Relaxed structures from a DFT study of interstitial O at the coincidence interface of B20 CoSi(001) with Ta-terminated WC-type TaN(0001)

They can include metastable forms and reference structures, such as a clean host or a free molecule. Learned potentials proposed many of the starting structures, and made any amorphous part.

A slab (Co80N63OSi80Ta84, net moment 1.5 μB), relaxed in r2SCAN with the first 74 atoms held:
308
Lattice="8.7644 0 0 -4.3822 17.5288 0 0 0 33.45" pbc="T T F"
N 7.292 2.448 13.733
N 1.429 2.474 13.706
N 4.379 2.505 13.719
N -0.018 4.941 13.67
N 2.913 4.954 13.697
N 5.825 4.983 13.695
N -1.473 7.415 13.727
N 1.437 7.44 13.696
N 0.001 9.927 13.716
N 5.828 0.007 13.765
N 4.38 7.473 13.751
N 2.921 9.933 13.775
N 5.842 9.959 13.778
N -1.463 12.439 13.833
N 1.44 12.474 13.785
N 0.008 15.025 13.794
N -1.473 17.503 13.765
N 4.363 17.49 13.776
N 4.381 12.469 13.867
N -2.93 14.991 13.857
N 2.909 14.967 13.851
Ta 2.89 1.722 15.095
Ta 7.297 4.138 15.067
Ta 2.886 6.648 15.109
Ta -1.422 9.074 15.103
Ta 0.023 1.628 15.238
Ta 1.437 4.118 15.25
Ta 4.364 4.226 15.189
Ta 0.008 6.552 15.202
Ta 2.894 11.606 15.223
Ta -1.439 14.159 15.224
Ta -0.01 16.723 15.237
Ta 2.881 16.682 15.194
Ta 5.803 1.726 15.277
Ta 5.821 6.644 15.283
Ta 1.441 9.048 15.258
Ta 4.381 9.159 15.267
Ta 0.008 11.543 15.253
Ta 1.414 14.095 15.29
Ta 5.857 11.592 15.386
Ta 4.412 14.145 15.418
Ta -2.922 16.674 15.365
Co 3.571 2.941 17.19
Co 7.95 3.071 17.195
Co 3.635 7.631 17.232
Co -0.873 7.708 17.216
Si 7.155 0.812 17.318
Si 2.756 5.24 17.264
Si 7.116 5.425 17.272
Si 2.671 0.666 17.35
Si 2.774 9.882 17.358
Si -1.777 9.964 17.398
Co 3.743 12.031 17.443
Co -0.918 12.128 17.419
Co -0.904 16.055 17.429
Co 3.705 16.214 17.409
Si 2.769 14.113 17.507
Si 1.381 12.011 17.594
Si -1.949 14.087 17.613
Si 1.373 16.198 17.593
Si 1.377 7.549 17.685
Si 1.378 2.992 17.815
Si 5.741 3.105 17.772
Co 0.522 5.383 17.993
Co 4.878 5.384 18.036
Si 5.742 7.591 17.963
Co 0.504 9.844 18.002
Co 4.888 0.867 18.053
Co 0.491 0.895 18.177
Co 0.541 14.1 18.211
Si -3.023 16.18 18.212
Co 4.858 9.792 18.264
Si 5.747 11.91 18.281
Co 4.791 14.097 18.467
O -1.473 17.448 5.343
Ta -0.033 1.62 6.533
Ta 2.91 1.614 6.502
Ta 5.854 1.62 6.532
Ta 1.451 4.126 6.502
Ta 4.371 4.127 6.503
Ta 7.293 4.132 6.501
Ta -0.009 6.643 6.502
Ta 2.912 6.641 6.506
Ta 5.831 6.643 6.504
Ta -1.471 9.149 6.529
Ta 1.453 9.15 6.527
Ta 4.372 9.15 6.532
Ta -2.93 16.63 6.532
Ta -0.012 16.63 6.527
Ta -0.006 11.644 6.556
Ta 2.914 11.646 6.553
Ta 5.831 11.644 6.562
Ta -1.471 14.106 6.58
Ta 1.453 14.136 6.567
Ta 4.373 14.136 6.573
Ta 2.913 16.629 6.551
N 7.293 2.445 7.982
N 1.454 2.454 7.981
N 4.366 2.454 7.981
N -0.012 4.965 7.969
N 2.911 4.966 7.97
N 5.833 4.966 7.971
N -1.471 7.475 7.982
N 1.451 7.475 7.982
N 4.373 7.476 7.986
N -0.009 9.978 8.011
N 2.914 9.979 8.013
N 5.833 9.98 8.017
N -1.471 12.48 8.038
N 1.454 12.474 8.036
N 4.374 12.475 8.042
N -2.938 14.972 8.04
N -0.003 14.972 8.034
N 2.914 14.967 8.039
N -1.472 17.47 8.004
N 1.451 17.463 8.009
N 4.372 17.462 8.011
Ta -0.008 1.615 9.41
Ta 2.91 1.622 9.405
Ta 5.83 1.616 9.409
Ta 1.45 4.128 9.387
Ta 4.371 4.129 9.387
Ta 7.293 4.127 9.385
Ta -0.011 6.636 9.389
Ta 2.912 6.638 9.392
Ta 5.832 6.637 9.395
Ta -1.47 9.142 9.417
Ta 1.452 9.142 9.417
Ta 4.374 9.143 9.425
Ta -0.008 11.644 9.448
Ta -2.934 16.641 9.446
Ta -0.008 16.642 9.438
Ta 2.912 16.64 9.444
Ta 2.914 11.643 9.453
Ta 5.833 11.645 9.46
Ta -1.471 14.146 9.465
Ta 1.453 14.143 9.461
Ta 4.374 14.142 9.474
N 7.291 2.448 10.847
N 1.446 2.458 10.848
N 4.373 2.459 10.848
N -0.008 4.96 10.829
N 2.909 4.961 10.834
N 5.83 4.967 10.833
N -1.474 7.462 10.847
N 1.449 7.469 10.845
N 4.376 7.471 10.855
N -0.004 9.97 10.875
N 2.915 9.971 10.886
N 5.831 9.977 10.889
N -1.473 12.475 10.919
N 1.454 12.476 10.909
N 4.378 12.477 10.93
N -2.934 14.977 10.931
N -0.008 14.979 10.913
N 2.916 14.971 10.924
N -1.475 17.476 10.882
N 1.45 17.482 10.884
N 4.375 17.475 10.891
Ta -0.015 1.619 12.309
Ta 2.909 1.627 12.286
Ta 5.83 1.63 12.314
Ta 1.448 4.129 12.284
Ta 4.371 4.137 12.279
Ta 7.288 4.125 12.26
Ta -0.012 6.624 12.28
Ta 2.912 6.63 12.274
Ta 5.829 6.634 12.301
Ta -1.472 9.128 12.298
Ta 1.455 9.131 12.316
Ta 4.377 9.137 12.333
Ta -0.007 11.636 12.345
Ta 2.91 16.648 12.345
Ta -0.01 16.66 12.34
Ta 2.917 11.637 12.357
Ta 5.835 11.64 12.388
Ta -1.467 14.144 12.376
Ta 1.453 14.145 12.371
Ta 4.375 14.142 12.411
Ta -2.934 16.648 12.37
Co 2.654 4.357 19.347
Co 7.028 4.379 19.321
Si 3.553 2.198 19.438
Si 7.912 2.226 19.433
Si 3.535 6.64 19.416
Si -0.827 6.657 19.399
Co -1.704 8.825 19.434
Co 2.612 8.778 19.385
Co 2.62 17.488 19.428
Si -0.8 11.05 19.538
Co -1.684 17.503 19.516
Si 3.517 11.028 19.581
Co 2.608 13.116 19.56
Si -0.813 15.351 19.623
Si 3.49 15.406 19.643
Co -1.705 13.164 19.66
Si 0.515 4.417 20.173
Si 4.903 4.428 20.192
Si 0.512 8.826 20.217
Si 0.512 0.044 20.337
Si 4.908 0.025 20.289
Co 1.41 2.176 20.325
Co 5.785 2.165 20.295
Co 1.397 6.553 20.295
Co 5.795 6.572 20.285
Si 4.909 8.813 20.31
Co 1.401 10.927 20.433
Si 0.521 13.18 20.377
Co 5.795 10.949 20.454
Si 4.9 13.184 20.494
Co -2.974 15.336 20.509
Co 1.391 15.304 20.482
Co 3.605 3.116 21.577
Co 7.964 3.119 21.562
Si 2.716 5.241 21.618
Si 7.094 5.247 21.611
Co -0.772 7.484 21.579
Co 3.587 7.477 21.588
Si 2.715 0.881 21.701
Si 7.08 0.88 21.689
Si -1.645 9.623 21.704
Si 2.712 9.599 21.712
Co -0.768 11.861 21.734
Co 3.562 11.852 21.728
Co -0.77 16.271 21.73
Co 3.57 16.282 21.72
Si -1.659 14.021 21.821
Si 2.706 14.009 21.801
Si 1.337 3.065 22.447
Si 5.727 3.064 22.45
Co 0.469 5.3 22.489
Co 4.853 5.295 22.499
Si 1.353 7.43 22.464
Si 5.731 7.421 22.463
Co 0.464 0.926 22.564
Co 4.856 0.926 22.566
Co 0.472 9.66 22.577
Co 4.854 9.661 22.586
Si 1.345 11.801 22.585
Si 5.733 11.803 22.59
Si -3.055 16.218 22.582
Si 1.341 16.217 22.578
Co 0.478 14.058 22.671
Co 4.844 14.053 22.665
Co 2.652 4.368 23.776
Co 7.04 4.373 23.778
Co -1.725 8.723 23.816
Co 2.656 8.729 23.844
Co 2.656 0.002 23.861
Co 7.036 0.006 23.873
Si 3.545 2.248 23.88
Si 7.924 2.247 23.88
Si -0.829 6.597 23.873
Si 3.551 6.6 23.873
Co -1.725 13.124 23.927
Co 2.643 13.125 23.923
Si -0.828 10.972 23.961
Si 3.545 10.965 23.969
Si -0.843 15.383 23.98
Si 3.542 15.386 23.979
Si 0.52 0.068 24.745
Si 4.907 0.072 24.746
Co 1.411 2.214 24.706
Co 5.794 2.217 24.709
Si 0.53 4.433 24.674
Si 4.916 4.433 24.676
Co 1.415 6.571 24.697
Co 5.798 6.574 24.7
Si 0.537 8.794 24.724
Si 4.921 8.793 24.729
Co 5.804 10.936 24.774
Co 1.409 10.951 24.791
Si 0.528 13.187 24.806
Si 4.91 13.183 24.795
Co 1.415 15.348 24.793
Co -2.976 15.36 24.794
Co 3.552 3.151 25.975
Co 7.934 3.151 25.976
Co -0.827 7.501 25.986
Co 3.559 7.495 25.991
Co -0.832 11.876 26.068
Co 3.553 11.88 26.066
Co -0.83 16.304 26.054
Co 3.544 16.301 26.061
Si 2.676 0.93 26.284
Si 7.057 0.928 26.283
Si 2.677 5.28 26.25
Si 7.059 5.279 26.25
Si -1.699 9.631 26.307
Si 2.686 9.63 26.296
Si -1.698 14.047 26.327
Si 2.679 14.043 26.34
Co 0.489 5.334 26.815
Co 4.873 5.333 26.816
Co 0.488 0.984 26.855
Co 4.871 0.987 26.857
Si 1.312 3.146 26.865
Si 5.694 3.146 26.869
Si 1.32 7.486 26.879
Si 5.699 7.486 26.887
Co 0.495 9.694 26.87
Co 4.879 9.688 26.881
Si 1.319 11.89 26.946
Si 5.69 11.874 26.945
Co 0.489 14.111 26.915
Co 4.876 14.111 26.91
Si -3.071 16.304 26.931
Si 1.308 16.302 26.94

A slab (Co80N63OSi80Ta84, net moment 3.8 μB), relaxed in r2SCAN with the first 74 atoms held:
308
Lattice="8.7644 0 0 -4.3822 17.5288 0 0 0 33.45" pbc="T T F"
N 7.292 2.448 13.733
N 1.429 2.474 13.706
N 4.379 2.505 13.719
N -0.018 4.941 13.67
N 2.913 4.954 13.697
N 5.825 4.983 13.695
N -1.473 7.415 13.727
N 1.437 7.44 13.696
N 0.001 9.927 13.716
N 5.828 0.007 13.765
N 4.38 7.473 13.751
N 2.921 9.933 13.775
N 5.842 9.959 13.778
N -1.463 12.439 13.833
N 1.44 12.474 13.785
N 0.008 15.025 13.794
N -1.473 17.503 13.765
N 4.363 17.49 13.776
N 4.381 12.469 13.867
N -2.93 14.991 13.857
N 2.909 14.967 13.851
Ta 2.89 1.722 15.095
Ta 7.297 4.138 15.067
Ta 2.886 6.648 15.109
Ta -1.422 9.074 15.103
Ta 0.023 1.628 15.238
Ta 1.437 4.118 15.25
Ta 4.364 4.226 15.189
Ta 0.008 6.552 15.202
Ta 2.894 11.606 15.223
Ta -1.439 14.159 15.224
Ta -0.01 16.723 15.237
Ta 2.881 16.682 15.194
Ta 5.803 1.726 15.277
Ta 5.821 6.644 15.283
Ta 1.441 9.048 15.258
Ta 4.381 9.159 15.267
Ta 0.008 11.543 15.253
Ta 1.414 14.095 15.29
Ta 5.857 11.592 15.386
Ta 4.412 14.145 15.418
Ta -2.922 16.674 15.365
Co 3.571 2.941 17.19
Co 7.95 3.071 17.195
Co 3.635 7.631 17.232
Co -0.873 7.708 17.216
Si 7.155 0.812 17.318
Si 2.756 5.24 17.264
Si 7.116 5.425 17.272
Si 2.671 0.666 17.35
Si 2.774 9.882 17.358
Si -1.777 9.964 17.398
Co 3.743 12.031 17.443
Co -0.918 12.128 17.419
Co -0.904 16.055 17.429
Co 3.705 16.214 17.409
Si 2.769 14.113 17.507
Si 1.381 12.011 17.594
Si -1.949 14.087 17.613
Si 1.373 16.198 17.593
Si 1.377 7.549 17.685
Si 1.378 2.992 17.815
Si 5.741 3.105 17.772
Co 0.522 5.383 17.993
Co 4.878 5.384 18.036
Si 5.742 7.591 17.963
Co 0.504 9.844 18.002
Co 4.888 0.867 18.053
Co 0.491 0.895 18.177
Co 0.541 14.1 18.211
Si -3.023 16.18 18.212
Co 4.858 9.792 18.264
Si 5.747 11.91 18.281
Co 4.791 14.097 18.467
O 7.293 0.759 5.402
Ta 2.911 1.603 6.532
Ta 0.045 1.65 6.457
Ta 5.776 1.651 6.456
Ta 1.446 4.139 6.507
Ta 4.376 4.139 6.508
Ta 7.293 4.162 6.515
Ta -0.011 6.653 6.509
Ta 2.912 6.65 6.501
Ta 5.834 6.653 6.511
Ta -1.471 9.153 6.533
Ta 1.452 9.155 6.53
Ta 4.373 9.155 6.534
Ta 2.912 16.559 6.495
Ta -0.008 11.644 6.553
Ta 2.913 11.642 6.562
Ta 5.832 11.644 6.558
Ta -1.471 14.126 6.574
Ta 1.447 14.129 6.577
Ta 4.378 14.128 6.582
Ta -2.908 16.609 6.571
Ta -0.034 16.61 6.567
N 1.457 2.457 7.98
N 4.364 2.457 7.98
N 7.293 2.458 7.953
N -0.008 4.972 7.975
N 2.911 4.97 7.971
N 5.829 4.974 7.977
N -1.471 7.481 7.989
N 1.451 7.478 7.984
N 4.373 7.479 7.987
N -0.009 9.979 8.013
N 2.914 9.979 8.017
N 5.832 9.98 8.018
N -1.471 12.472 8.04
N 1.453 12.47 8.04
N 4.374 12.471 8.046
N -0.012 14.96 8.046
N 2.914 14.956 8.042
N -1.473 17.468 8.021
N 1.448 17.466 7.983
N 4.376 17.465 7.986
N -2.931 14.961 8.051
Ta -0.012 1.619 9.389
Ta 2.91 1.623 9.409
Ta 5.833 1.62 9.389
Ta 1.451 4.131 9.389
Ta 4.37 4.132 9.389
Ta 7.293 4.13 9.384
Ta -0.01 6.639 9.394
Ta 2.912 6.639 9.393
Ta 5.832 6.64 9.4
Ta -1.47 9.143 9.42
Ta 1.452 9.142 9.419
Ta 4.373 9.143 9.427
Ta -0.009 16.643 9.443
Ta 2.912 16.642 9.426
Ta -0.009 11.642 9.45
Ta 2.914 11.642 9.458
Ta 5.834 11.643 9.462
Ta -1.471 14.139 9.472
Ta 1.453 14.139 9.466
Ta 4.373 14.139 9.478
Ta -2.933 16.641 9.451
N 7.291 2.447 10.836
N 1.443 2.458 10.843
N 4.376 2.459 10.844
N -0.008 4.96 10.831
N 2.909 4.962 10.834
N 5.829 4.968 10.835
N 1.449 7.469 10.847
N -1.474 7.463 10.851
N 4.375 7.472 10.857
N -0.004 9.97 10.877
N 2.915 9.97 10.889
N 5.831 9.977 10.892
N -1.473 12.473 10.922
N 1.454 12.476 10.912
N 4.378 12.477 10.933
N -2.934 14.976 10.933
N -0.008 14.977 10.916
N 2.915 14.974 10.92
N -1.475 17.476 10.886
N 1.453 17.485 10.873
N 4.371 17.478 10.88
Ta -0.016 1.62 12.303
Ta 2.909 1.628 12.286
Ta 5.83 1.63 12.308
Ta 1.447 4.128 12.284
Ta 4.371 4.136 12.279
Ta 7.288 4.125 12.258
Ta -0.012 6.624 12.281
Ta 2.912 6.63 12.275
Ta 5.829 6.634 12.303
Ta -1.472 9.128 12.3
Ta 1.455 9.131 12.317
Ta 4.377 9.137 12.335
Ta -0.007 11.636 12.347
Ta 2.911 16.65 12.339
Ta -0.009 16.661 12.34
Ta 2.917 11.637 12.359
Ta 5.835 11.64 12.389
Ta -1.467 14.145 12.378
Ta 1.453 14.146 12.372
Ta 4.375 14.143 12.412
Ta -2.935 16.649 12.37
Co 2.654 4.357 19.347
Co 7.028 4.379 19.321
Si 3.553 2.198 19.438
Si 7.912 2.226 19.433
Si 3.535 6.64 19.416
Si -0.827 6.657 19.399
Co -1.703 8.826 19.434
Co 2.612 8.778 19.385
Co 2.62 17.488 19.428
Si -0.8 11.05 19.538
Co -1.684 17.503 19.516
Si 3.517 11.028 19.581
Co 2.609 13.116 19.56
Si -0.813 15.351 19.624
Si 3.489 15.406 19.643
Co -1.705 13.165 19.66
Si 0.515 4.417 20.173
Si 4.902 4.428 20.193
Si 0.512 8.826 20.217
Si 0.512 0.044 20.337
Si 4.908 0.025 20.29
Co 1.41 2.176 20.325
Co 5.784 2.165 20.296
Co 1.397 6.553 20.296
Co 5.795 6.572 20.285
Si 4.909 8.813 20.31
Co 1.401 10.927 20.433
Si 0.521 13.179 20.377
Co 5.795 10.949 20.455
Si 4.9 13.184 20.494
Co -2.974 15.337 20.509
Co 1.391 15.304 20.482
Co 3.605 3.117 21.578
Co 7.964 3.119 21.563
Si 2.716 5.241 21.618
Si 7.094 5.247 21.612
Co -0.771 7.484 21.58
Co 3.587 7.477 21.588
Si 2.715 0.881 21.702
Si 7.08 0.88 21.69
Si -1.645 9.623 21.704
Si 2.712 9.599 21.712
Co -0.768 11.863 21.735
Co 3.562 11.852 21.728
Co -0.77 16.271 21.731
Co 3.57 16.282 21.72
Si -1.659 14.021 21.821
Si 2.706 14.009 21.801
Si 1.337 3.064 22.448
Si 5.727 3.064 22.451
Co 0.469 5.3 22.49
Co 4.853 5.295 22.5
Si 1.354 7.43 22.465
Si 5.731 7.421 22.463
Co 0.463 0.926 22.565
Co 4.855 0.926 22.567
Co 0.472 9.659 22.578
Co 4.854 9.661 22.587
Si 1.346 11.8 22.585
Si 5.733 11.804 22.59
Si -3.055 16.218 22.582
Si 1.341 16.217 22.579
Co 0.477 14.058 22.672
Co 4.844 14.052 22.666
Co 2.652 4.368 23.777
Co 7.04 4.373 23.778
Co -1.725 8.722 23.816
Co 2.656 8.73 23.845
Co 2.656 0.002 23.862
Co 7.036 0.006 23.873
Si 3.545 2.248 23.881
Si 7.924 2.247 23.881
Si -0.829 6.596 23.874
Si 3.55 6.6 23.874
Co -1.724 13.124 23.926
Co 2.642 13.125 23.923
Si -0.827 10.972 23.962
Si 3.545 10.965 23.969
Si -0.844 15.384 23.98
Si 3.543 15.386 23.979
Si 0.52 0.068 24.746
Si 4.907 0.072 24.747
Co 1.411 2.214 24.707
Co 5.794 2.216 24.71
Si 0.53 4.433 24.676
Si 4.916 4.433 24.677
Co 1.415 6.571 24.698
Co 5.798 6.574 24.7
Si 0.538 8.794 24.725
Si 4.921 8.793 24.73
Co 5.805 10.935 24.774
Co 1.409 10.951 24.792
Si 0.528 13.187 24.807
Si 4.91 13.183 24.796
Co 1.415 15.347 24.793
Co -2.975 15.359 24.795
Co 3.551 3.151 25.977
Co 7.933 3.15 25.978
Co -0.827 7.501 25.987
Co 3.558 7.495 25.993
Co -0.832 11.876 26.069
Co 3.553 11.88 26.066
Co -0.83 16.305 26.055
Co 3.544 16.301 26.061
Si 2.675 0.93 26.284
Si 7.057 0.928 26.284
Si 2.676 5.28 26.252
Si 7.059 5.279 26.251
Si -1.7 9.631 26.309
Si 2.686 9.63 26.298
Si -1.698 14.047 26.329
Si 2.678 14.043 26.341
Co 0.489 5.334 26.817
Co 4.873 5.333 26.817
Co 0.488 0.984 26.856
Co 4.871 0.987 26.858
Si 1.312 3.145 26.866
Si 5.694 3.146 26.87
Si 1.319 7.485 26.881
Si 5.699 7.486 26.888
Co 0.494 9.693 26.871
Co 4.878 9.688 26.882
Si 1.319 11.889 26.948
Si 5.69 11.874 26.946
Co 0.489 14.11 26.916
Co 4.876 14.111 26.91
Si -3.072 16.304 26.932
Si 1.308 16.302 26.941

A slab (Co80N63OSi80Ta84, net moment 0.7 μB), relaxed in r2SCAN with the first 74 atoms held:
308
Lattice="8.7644 0 0 -4.3822 17.5288 0 0 0 33.45" pbc="T T F"
N 7.292 2.448 13.733
N 1.429 2.474 13.706
N 4.379 2.505 13.719
N -0.018 4.941 13.67
N 2.913 4.954 13.697
N 5.825 4.983 13.695
N -1.473 7.415 13.727
N 1.437 7.44 13.696
N 0.001 9.927 13.716
N 5.828 0.007 13.765
N 4.38 7.473 13.751
N 2.921 9.933 13.775
N 5.842 9.959 13.778
N -1.463 12.439 13.833
N 1.44 12.474 13.785
N 0.008 15.025 13.794
N -1.473 17.503 13.765
N 4.363 17.49 13.776
N 4.381 12.469 13.867
N -2.93 14.991 13.857
N 2.909 14.967 13.851
Ta 2.89 1.722 15.095
Ta 7.297 4.138 15.067
Ta 2.886 6.648 15.109
Ta -1.422 9.074 15.103
Ta 0.023 1.628 15.238
Ta 1.437 4.118 15.25
Ta 4.364 4.226 15.189
Ta 0.008 6.552 15.202
Ta 2.894 11.606 15.223
Ta -1.439 14.159 15.224
Ta -0.01 16.723 15.237
Ta 2.881 16.682 15.194
Ta 5.803 1.726 15.277
Ta 5.821 6.644 15.283
Ta 1.441 9.048 15.258
Ta 4.381 9.159 15.267
Ta 0.008 11.543 15.253
Ta 1.414 14.095 15.29
Ta 5.857 11.592 15.386
Ta 4.412 14.145 15.418
Ta -2.922 16.674 15.365
Co 3.571 2.941 17.19
Co 7.95 3.071 17.195
Co 3.635 7.631 17.232
Co -0.873 7.708 17.216
Si 7.155 0.812 17.318
Si 2.756 5.24 17.264
Si 7.116 5.425 17.272
Si 2.671 0.666 17.35
Si 2.774 9.882 17.358
Si -1.777 9.964 17.398
Co 3.743 12.031 17.443
Co -0.918 12.128 17.419
Co -0.904 16.055 17.429
Co 3.705 16.214 17.409
Si 2.769 14.113 17.507
Si 1.381 12.011 17.594
Si -1.949 14.087 17.613
Si 1.373 16.198 17.593
Si 1.377 7.549 17.685
Si 1.378 2.992 17.815
Si 5.741 3.105 17.772
Co 0.522 5.383 17.993
Co 4.878 5.384 18.036
Si 5.742 7.591 17.963
Co 0.504 9.844 18.002
Co 4.888 0.867 18.053
Co 0.491 0.895 18.177
Co 0.541 14.1 18.211
Si -3.023 16.18 18.212
Co 4.858 9.792 18.264
Si 5.747 11.91 18.281
Co 4.791 14.097 18.467
Ta -0.011 1.605 6.521
Ta 2.911 1.606 6.519
Ta 5.832 1.606 6.52
Ta 1.45 4.12 6.5
Ta 4.372 4.12 6.501
Ta 7.293 4.12 6.5
Ta -0.01 6.638 6.503
Ta 2.912 6.639 6.505
Ta 5.832 6.639 6.506
Ta -1.471 9.15 6.527
Ta 1.452 9.15 6.526
Ta 4.373 9.15 6.531
Ta -0.01 16.633 6.549
Ta 5.833 11.65 6.559
Ta -0.009 11.65 6.553
Ta 2.914 11.65 6.557
Ta -1.471 14.141 6.567
Ta 1.452 14.142 6.565
Ta 4.373 14.141 6.571
Ta -2.932 16.632 6.553
Ta 2.912 16.632 6.551
N 1.449 2.449 7.983
N 4.372 2.449 7.983
N 7.293 2.448 7.983
N -0.011 4.961 7.968
N 2.911 4.962 7.969
N 5.832 4.963 7.97
N -1.471 7.473 7.981
N 1.451 7.473 7.98
N 4.373 7.474 7.984
N -0.009 9.979 8.008
N 2.914 9.98 8.012
N 5.833 9.98 8.014
N -1.471 12.477 8.037
N 1.453 12.477 8.035
N 4.374 12.478 8.041
N -2.932 14.971 8.042
N -0.01 14.971 8.037
N 2.914 14.971 8.04
N -1.472 17.47 8.013
N 1.451 17.47 8.013
N 4.372 17.469 8.015
Ta -0.011 1.618 9.41
Ta 2.91 1.619 9.406
Ta 5.832 1.619 9.409
Ta 1.45 4.126 9.386
Ta 4.371 4.127 9.386
Ta 7.293 4.126 9.384
Ta -0.01 6.635 9.389
Ta 2.912 6.636 9.391
Ta 5.832 6.636 9.394
Ta -1.47 9.142 9.415
Ta 1.452 9.142 9.416
Ta 4.373 9.143 9.423
Ta -0.009 11.644 9.446
Ta -2.932 16.642 9.449
Ta -0.01 16.644 9.441
Ta 2.912 16.643 9.445
Ta 2.914 11.645 9.453
Ta 5.834 11.645 9.458
Ta -1.471 14.144 9.465
Ta 1.452 14.144 9.46
Ta 4.374 14.143 9.473
N 7.291 2.449 10.849
N 1.445 2.458 10.848
N 4.374 2.459 10.848
N -0.008 4.959 10.83
N 2.909 4.96 10.833
N 5.829 4.967 10.833
N -1.474 7.462 10.847
N 1.449 7.468 10.844
N 4.375 7.471 10.854
N -0.005 9.97 10.874
N 2.915 9.971 10.885
N 5.831 9.977 10.888
N -1.473 12.474 10.918
N 1.453 12.477 10.909
N 4.378 12.478 10.93
N -2.933 14.976 10.931
N -0.009 14.978 10.913
N 2.916 14.972 10.923
N -1.475 17.476 10.885
N 1.45 17.483 10.885
N 4.374 17.475 10.892
Ta -0.015 1.62 12.31
Ta 2.909 1.627 12.287
Ta 5.83 1.63 12.315
Ta 1.448 4.129 12.283
Ta 4.371 4.137 12.278
Ta 7.288 4.126 12.259
Ta -0.012 6.624 12.279
Ta 2.912 6.63 12.274
Ta 5.829 6.634 12.3
Ta -1.472 9.127 12.297
Ta 1.456 9.131 12.315
Ta 4.377 9.137 12.333
Ta -0.007 11.636 12.345
Ta 2.91 16.648 12.345
Ta -0.01 16.66 12.341
Ta 2.917 11.637 12.357
Ta 5.835 11.64 12.387
Ta -1.467 14.144 12.375
Ta 1.453 14.145 12.37
Ta 4.375 14.142 12.411
Ta -2.934 16.648 12.371
Co 2.656 4.356 19.347
Co 7.028 4.378 19.32
Si 3.553 2.197 19.436
Si 7.912 2.227 19.433
Si 3.536 6.64 19.416
Si -0.828 6.656 19.398
Co -1.708 8.827 19.433
Co 2.613 8.78 19.385
Co 2.622 17.491 19.428
Si -0.798 11.049 19.537
Co -1.683 17.5 19.517
Si 3.512 11.03 19.579
Co 2.606 13.116 19.56
Si -0.809 15.35 19.625
Si 3.488 15.408 19.643
Co -1.705 13.161 19.666
Si 0.516 4.418 20.171
Si 4.903 4.43 20.191
Si 0.51 8.825 20.216
Si 0.512 0.044 20.336
Si 4.91 0.021 20.29
Co 1.413 2.174 20.325
Co 5.783 2.164 20.296
Co 1.397 6.555 20.292
Co 5.793 6.573 20.285
Si 4.905 8.812 20.312
Co 1.395 10.925 20.436
Si 0.522 13.184 20.383
Co 5.795 10.948 20.453
Si 4.897 13.185 20.494
Co -2.971 15.336 20.51
Co 1.394 15.307 20.482
Co 3.611 3.117 21.576
Co 7.965 3.121 21.561
Si 2.716 5.242 21.615
Si 7.093 5.247 21.609
Co -0.775 7.484 21.576
Co 3.584 7.478 21.588
Si 2.719 0.878 21.699
Si 7.085 0.88 21.688
Si -1.652 9.619 21.706
Si 2.712 9.603 21.714
Co -0.772 11.856 21.729
Co 3.564 11.852 21.727
Co -0.768 16.264 21.733
Co 3.574 16.282 21.723
Si -1.654 14.023 21.83
Si 2.707 14.011 21.796
Si 1.338 3.067 22.445
Si 5.732 3.065 22.451
Co 0.468 5.3 22.486
Co 4.851 5.294 22.5
Si 1.351 7.43 22.459
Si 5.728 7.423 22.462
Co 0.464 0.928 22.56
Co 4.865 0.932 22.556
Co 0.466 9.668 22.577
Co 4.847 9.664 22.587
Si 1.343 11.8 22.582
Si 5.723 11.805 22.595
Si -3.048 16.22 22.581
Si 1.345 16.211 22.589
Co 0.49 14.066 22.689
Co 4.84 14.054 22.66
Co 2.659 4.368 23.771
Co 7.04 4.372 23.777
Co -1.732 8.721 23.819
Co 2.649 8.731 23.842
Co 2.67 0.009 23.853
Co 7.025 0.006 23.871
Si 3.551 2.247 23.876
Si 7.927 2.249 23.879
Si -0.832 6.597 23.868
Si 3.548 6.603 23.872
Co -1.735 13.121 23.927
Co 2.64 13.121 23.901
Si -0.845 10.969 23.961
Si 3.541 10.976 23.993
Si -0.832 15.379 23.99
Si 3.535 15.383 23.983
Si 0.544 0.085 24.73
Si 4.894 0.078 24.731
Co 1.421 2.226 24.698
Co 5.798 2.209 24.719
Si 0.533 4.435 24.67
Si 4.919 4.433 24.676
Co 1.413 6.57 24.692
Co 5.794 6.573 24.698
Si 0.528 8.785 24.718
Si 4.912 8.794 24.726
Co 1.404 10.944 24.786
Co 5.776 10.944 24.783
Si 0.535 13.166 24.814
Si 4.892 13.194 24.797
Co -2.971 15.365 24.78
Co 1.438 15.312 24.881
Co 3.562 3.148 25.972
Co 7.939 3.154 25.975
Co -0.838 7.491 25.984
Co 3.552 7.5 25.991
Co 3.595 16.349 26.023
Co -0.852 11.849 26.063
Co 3.515 11.941 26.116
Co -0.79 16.29 26.057
Si 2.679 5.279 26.246
Si 7.06 5.277 26.248
Si 2.695 0.918 26.27
Si 7.076 0.943 26.306
Si -1.719 9.616 26.297
Si 2.667 9.64 26.312
Si -1.718 14.033 26.262
Si 2.673 14.176 26.613
Co 0.513 1 26.842
Co 0.491 5.332 26.811
Co 4.873 5.332 26.818
Co 4.882 0.986 26.88
Si 5.703 3.147 26.874
Si 1.323 3.153 26.859
Si 1.313 7.481 26.874
Si 5.689 7.487 26.885
Co 0.471 9.662 26.856
Co 4.859 9.697 26.881
Si 1.289 11.821 26.949
Si 5.672 11.886 26.942
Co 4.895 14.135 26.907
Si -3.03 16.32 26.917
Co 0.383 13.994 26.961
Si 1.341 16.365 26.971
O 1.773 15.018 27.968
